Relaxed surfaces of MgHfO3 (R3c)

Miller indices refer to the conventional cell with roughly a = 5.3 Å, c = 14.2 Å. A slab's termination, or an adsorbate's site, needn't be the most stable one. Unless it was free, the lattice is the bulk crystal's, which may come from another functional.

A (11-20) slab (8 Hf, 8 Mg and 24 O atoms), relaxed in r2SCAN:
40
Lattice="5.6268 0 0 0.7051 7.6719 0 0 0 24.9795" pbc="T T F"
O 1.263 0.927 7.584
O 5.147 3.507 7.864
O 3.705 5.76 7.895
Mg 3.167 3.849 8.495
Mg 3.336 7.603 8.496
Hf 5.479 1.655 8.594
Hf 5.483 5.387 8.663
O 5.541 7.375 9.208
O 3.347 1.953 9.267
O 1.645 4.666 9.564
O 4.514 4.699 10.269
O 0.589 1.979 10.403
O 2.726 7.338 10.431
Hf 2.6 1.605 11.121
Mg 0.021 0.019 11.169
Mg 0.421 3.804 11.24
Hf 2.833 5.461 11.164
O 2.428 3.479 11.915
O 0.911 5.81 11.999
O 4.132 0.866 12.205
O 1.318 0.866 12.775
O 3.725 5.81 12.98
O 5.241 3.479 13.065
Mg 3.234 3.804 13.739
Mg 2.834 0.019 13.81
Hf 5.646 5.461 13.815
Hf 5.413 1.605 13.859
O 5.54 7.338 14.548
O 3.402 1.979 14.577
O 1.7 4.699 14.71
O 4.459 4.666 15.415
O 0.534 1.953 15.712
O 2.728 7.375 15.772
Hf 2.67 5.387 16.316
Hf 2.665 1.655 16.385
Mg 0.353 3.849 16.485
Mg 6.15 7.603 16.484
O 2.334 3.507 17.115
O 0.891 5.76 17.085
O 4.076 0.927 17.395

A (11-20) slab (8 Hf, 8 Mg and 24 O atoms), relaxed in r2SCAN:
40
Lattice="5.6268 0 0 0.7051 7.6719 0 0 0 26.5193" pbc="T T F"
O 1.308 1.066 8.403
O 2.24 5.599 8.447
O 5.115 3.639 8.529
Hf 6.032 5.35 9.14
Mg 3.133 7.334 9.1
Hf 5.349 1.643 9.217
O 5.223 7.277 9.191
Mg 3.198 3.975 9.34
O 3.376 2.11 10.122
O 1.494 4.486 10.558
O 4.368 4.912 10.798
O 0.425 1.89 11.089
O 2.578 7.303 11.134
Hf 2.476 1.65 11.806
Mg 5.793 3.811 11.899
Hf 2.793 5.433 11.966
Mg 5.626 0.072 12.112
O 2.379 3.454 12.746
O 0.809 5.837 12.768
O 3.978 0.859 12.93
O 1.165 0.859 13.589
O 5.192 3.454 13.773
O 3.622 5.837 13.751
Mg 2.812 0.072 14.407
Mg 2.98 3.811 14.621
Hf 5.607 5.433 14.553
Hf 5.289 1.65 14.714
O 3.238 1.89 15.43
O 5.391 7.303 15.385
O 1.555 4.912 15.721
O 4.308 4.486 15.962
O 0.562 2.11 16.397
Mg 0.385 3.975 17.179
Hf 2.536 1.643 17.302
O 2.41 7.277 17.329
Hf 3.219 5.35 17.379
Mg 5.946 7.334 17.419
O 2.302 3.639 17.991
O 4.121 1.066 18.116
O 5.054 5.599 18.073

A (01-12) slab (6 Hf, 6 Mg and 18 O atoms), relaxed in r2SCAN with the first 10 atoms held:
30
Lattice="5.2625 0 0 0 5.6268 0 0 0 24.9874" pbc="T T F"
O 4.493 2.74 11.336
O 3.401 5.553 11.336
Mg 0 0.706 11.682
Mg 2.631 3.519 11.682
O 1.588 1.975 12.529
O 1.043 4.788 12.529
Hf 2.631 0.412 13.298
Hf 0 3.225 13.298
O 4.444 1.255 13.652
O 3.45 4.068 13.652
O 0.89 2.218 7.636
O 1.741 5.032 7.636
Mg 0.06 0.377 7.877
Mg 2.571 3.19 7.877
O 3.696 1.603 8.589
O 4.197 4.416 8.589
Hf 2.565 0.051 9.292
Hf 0.066 2.864 9.292
O 0.807 0.872 9.926
O 1.824 3.685 9.926
O 1.787 0.267 15.296
O 0.844 3.08 15.296
Mg 5.122 0.925 15.488
Mg 2.772 3.739 15.488
O 3.715 2.22 16.532
O 4.179 5.034 16.532
Hf 2.465 0.627 17.086
Hf 0.166 3.44 17.086
O 0.904 1.665 17.706
O 1.728 4.479 17.706

A (01-15) slab (10 Hf, 10 Mg and 30 O atoms), relaxed in r2SCAN with the first 18 atoms held:
50
Lattice="5.2625 0 0 2.6312 8.9512 0 0 0 26.8065" pbc="T T F"
Mg 5.262 1.109 11.514
Hf 2.631 6.56 11.642
O 6.851 8.301 11.617
O 6.032 3.095 12.073
O 4.444 7.169 12.323
Mg 2.631 3.651 12.719
Hf 2.631 0.15 12.848
O 3.674 1.892 12.823
O 1.861 5.637 13.278
O 0.818 0.76 13.528
Mg 5.262 6.193 13.925
O 4.22 4.434 14.028
Hf 5.262 2.692 14.053
O 6.032 8.179 14.484
O 1.813 3.302 14.734
Mg 2.631 8.735 15.13
O 3.674 6.976 15.234
Hf 2.631 5.234 15.259
O 2.464 6.401 7.289
O 1.075 0.84 7.854
Mg 5.445 2.581 8.071
Hf 2.66 8.007 8.204
O 4.5 4.2 8.503
Mg 2.735 5.028 8.704
O 6.085 8.543 8.739
O 1.735 3.236 9.094
Hf 2.605 1.397 9.289
O 3.471 7.078 9.737
O 4.475 1.979 9.856
Mg 5.314 7.487 10.331
Hf 5.246 4.094 10.391
O 6.355 5.786 10.35
O 1.84 0.578 10.866
O 3.514 4.666 11.188
O 4.573 1.813 15.697
O 6.079 5.785 15.899
Mg 2.735 2.179 16.201
Hf 5.272 7.764 16.524
O 1.616 0.581 16.562
O 3.254 4.265 16.975
O 7.062 8.412 17.038
Mg 5.138 4.868 17.39
Hf 5.27 1.076 17.939
O 6.025 3.239 18.107
O 4.773 6.658 18.071
O 3.504 1.978 18.454
Hf 2.555 3.663 18.777
Mg 3.371 7.08 19.32
O 0.547 0.036 19.412
O 2.824 5.276 19.75

A (10-14) slab (16 Hf, 16 Mg and 48 O atoms), relaxed in r2SCAN with the first 36 atoms held:
80
Lattice="9.33 0 0 3.3935 8.6909 0 0 0 26.2064" pbc="T T F"
O 1.625 2.101 11.121
O 5.729 2.922 11.121
O 7.987 6.447 11.121
O 12.091 7.268 11.121
Mg 0.426 0.291 11.487
Mg 3.607 2.464 11.487
Mg 6.787 4.636 11.487
Mg 9.968 6.809 11.487
Hf 6.397 1.183 11.928
Hf 9.578 3.356 11.928
Hf 3.429 5.529 11.928
Hf 6.61 7.702 11.928
O 4.313 0.692 12.232
O 8.362 1.593 12.232
O 10.675 5.037 12.232
O 5.394 5.939 12.232
O 3.598 3.721 13.103
O 7.956 4.171 13.103
O 9.96 8.066 13.103
O 4.987 8.517 13.103
O 6.078 1.956 13.923
O 10.182 2.777 13.923
O 3.109 6.301 13.923
O 7.213 7.123 13.923
Mg 4.878 0.146 14.289
Mg 8.059 2.318 14.289
Mg 1.91 4.491 14.289
Mg 5.091 6.664 14.289
Hf 1.52 1.038 14.73
Hf 4.701 3.211 14.73
Hf 7.882 5.384 14.73
Hf 11.062 7.556 14.73
O 8.765 0.547 15.033
O 3.485 1.448 15.033
O 5.797 4.892 15.033
O 9.847 5.793 15.033
O 4.066 3.962 7.649
O 8.079 4.333 7.639
O 6.466 1.852 8.392
O 1.265 3.078 8.394
O 3.643 6.764 8.363
O 7.466 7.434 8.385
Mg 8.402 2.65 8.531
Mg 2.506 4.714 8.501
Mg 5.544 6.826 8.833
Mg 5.157 0.352 8.875
Hf 5.265 3.387 8.954
Hf 8.243 5.636 8.964
O 10.309 6.165 9.116
Hf 1.893 1.514 9.218
Hf 11.602 7.759 9.204
O 9.207 0.854 9.304
O 3.867 1.711 9.485
O 6.214 5.143 9.537
O 8.519 3.87 10.377
O 3.465 4.33 10.392
O 5.452 8.22 10.359
O 9.866 8.586 10.39
O 3.055 4.024 15.947
O 5.23 7.904 15.868
O 9.419 8.395 15.937
O 8.06 3.558 15.951
O 1.344 1.901 16.757
O 11.657 6.915 16.784
Mg 3.283 1.97 16.945
O 5.221 2.677 16.889
Mg 6.233 4.433 16.99
O 7.512 6.025 17.008
Mg 9.474 6.48 17.265
Hf 9.234 2.969 17.388
Hf 2.945 5.244 17.437
Hf 5.892 0.756 17.576
Hf 5.871 7.486 17.63
O 3.909 0.351 17.888
O 4.857 5.521 17.897
O 10.356 4.599 18.016
O 7.878 1.672 18.09
Mg 11.967 8.442 18.23
O 10.031 7.948 18.579
O 4.441 8.143 18.715

A (11-26) slab (12 Hf, 12 Mg and 36 O atoms), relaxed in r2SCAN with the first 20 atoms held:
60
Lattice="7.7042 0 0 -3.5946 8.3761 0 0 0 24.5309" pbc="T T F"
O 5.327 0.774 11.02
O 4.209 3.288 11.053
Mg 0.773 5.291 11.132
Mg 4.625 5.291 11.132
O 2.785 6.185 11.203
O 0.357 1.837 11.568
Hf 2.356 2.664 11.596
Hf 6.208 2.664 11.596
O -2.119 7.185 11.718
O -1.067 4.642 11.75
O 1.733 4.191 12.78
O 0.615 6.705 12.813
Mg 0.773 0.332 12.892
Mg 4.625 0.332 12.892
O 2.785 1.226 12.963
O 4.467 5.254 13.328
Hf -1.239 6.081 13.357
Hf 2.613 6.081 13.357
O 5.585 2.225 13.478
O 3.042 8.059 13.511
O 0.097 4.914 7.481
O 1.339 2.438 7.581
Mg 0.479 6.905 7.642
O -1.456 7.34 7.73
Mg 4.341 6.973 7.803
O 4.141 3.627 7.86
O 2.526 6.259 7.951
Hf 2.013 4.124 8.054
Hf -1.671 4.289 8.243
O 4.867 0.265 8.301
Mg 4.273 1.908 9.132
Mg 0.567 1.834 9.261
O -3.521 8.255 9.299
O 6.431 2.796 9.42
O -2.416 5.676 9.366
Hf -1.446 7.648 9.772
Hf 2.253 7.694 9.761
O 0.339 6.707 9.86
O 2.517 1.25 9.99
O 1.528 3.827 9.97
Mg 0.88 3.624 14.405
O 0.576 1.722 14.577
Mg 4.917 3.619 14.585
O -1.891 7.546 14.575
O -0.792 4.655 14.803
O 4.443 0.335 15.124
Hf 2.502 1.022 15.214
Hf 6.455 1.011 15.255
O 3.036 3.117 15.346
O 1.952 5.608 15.296
O 5.939 2.713 16.237
Mg 1.109 7.216 16.352
O 3.086 7.867 16.528
Hf 2.763 4.485 16.676
Mg -2.559 7.27 16.68
Hf -0.944 4.542 16.832
O 1.877 0.647 16.937
O 4.66 5.154 16.983
O -0.59 6.447 16.99
O 0.964 4.093 17.394

A (0001) slab (24 Hf, 24 Mg and 72 O atoms), relaxed in r2SCAN with the first 56 atoms held:
120
Lattice="10.5249 0 0 -5.2625 9.1149 0 0 0 30.0507" pbc="T T F"
O -0.77 1.39 12.236
O 4.493 1.39 12.236
O 1.813 3.196 12.236
O 7.075 3.196 12.236
O -1.043 4.529 12.236
O 4.22 4.529 12.236
O -3.401 5.947 12.236
O 1.861 5.947 12.236
O -0.818 7.753 12.236
O 4.444 7.753 12.236
O -3.674 9.087 12.236
O 1.588 9.087 12.236
Mg 2.631 1.519 13.079
Mg 7.894 1.519 13.079
Mg 0 6.077 13.079
Mg 5.262 6.077 13.079
Hf 0 0 13.704
Hf 5.262 0 13.704
Hf -2.631 4.557 13.704
Hf 2.631 4.557 13.704
O 3.45 0.158 14.604
O 8.712 0.158 14.604
O 1.043 1.491 14.604
O 6.305 1.491 14.604
O 3.401 2.909 14.604
O 8.664 2.909 14.604
O 0.818 4.715 14.604
O 6.081 4.715 14.604
O -1.588 6.049 14.604
O 3.674 6.049 14.604
O 0.77 7.466 14.604
O 6.032 7.466 14.604
Mg 0 3.038 15.447
Mg 5.262 3.038 15.447
Mg -2.631 7.596 15.447
Mg 2.631 7.596 15.447
Hf 2.631 1.519 16.072
Hf 7.894 1.519 16.072
Hf 0 6.077 16.072
Hf 5.262 6.077 16.072
O -0.818 1.677 16.972
O 4.444 1.677 16.972
O 1.588 3.01 16.972
O 6.851 3.01 16.972
O -0.77 4.428 16.972
O 4.493 4.428 16.972
O -3.45 6.234 16.972
O 1.813 6.234 16.972
O -1.043 7.568 16.972
O 4.22 7.568 16.972
O -3.401 8.985 16.972
O 1.861 8.985 16.972
Mg 0 0 17.815
Mg 5.262 0 17.815
Mg -2.631 4.557 17.815
Mg 2.631 4.557 17.815
Mg 5.262 3.038 7.344
O 3.621 1.954 7.437
O 7.022 2.158 7.437
O 5.145 5.002 7.437
Hf 2.804 1.575 9.097
Hf 7.758 1.641 9.097
Hf 5.225 5.899 9.097
Hf 0 6.077 9.163
O 0.867 1.654 9.823
O -4.264 7.537 9.823
O 3.396 9.039 9.823
O -1.657 3.075 9.906
O 0.819 4.555 9.905
O -1.728 6.128 9.905
O 3.428 6.142 9.906
O 0.908 7.547 9.905
O -1.771 9.013 9.906
O 6.05 1.584 10.019
O 3.609 3.083 10.019
O 6.128 4.448 10.019
Mg 0 0 10.614
Mg -2.609 4.551 10.825
Mg 2.626 4.58 10.825
Mg -0.017 9.099 10.825
Hf -0.003 2.978 11.183
Hf -2.682 7.628 11.184
Hf 2.685 7.624 11.183
Hf 5.263 3.038 11.282
Hf 0.05 3.004 18.381
Hf 5.267 3.099 18.382
Hf -2.63 7.596 18.413
Hf 2.576 7.569 18.381
O 3.492 3.213 19.316
O 1.037 4.485 19.317
O 3.366 5.975 19.316
O 0.838 1.36 19.365
O 6.069 1.445 19.42
O -1.783 3.137 19.42
O 6.297 4.603 19.365
O -1.859 6.005 19.439
O -4.394 7.722 19.439
O 0.758 7.709 19.365
O -1.64 9.06 19.438
O 3.608 9.09 19.42
Mg 2.714 1.645 20.276
Mg 0.068 5.942 20.277
Mg 5.112 6.086 20.276
Hf 5.337 0.14 20.696
Mg 7.894 1.519 20.743
Hf -2.547 4.423 20.696
Hf 5.104 9.109 20.696
Hf 2.632 4.557 20.849
O 1.858 2.919 21.644
O 4.437 4.707 21.644
O 1.599 6.046 21.644
O 4.223 1.39 21.698
O -0.908 4.763 21.698
O 4.579 7.52 21.698
O 6.974 0.021 21.764
O 9.651 1.471 21.764
O 7.056 3.064 21.764
Mg 5.18 3.017 22.06
Mg 0.024 3.12 22.059
Mg 2.691 7.534 22.06
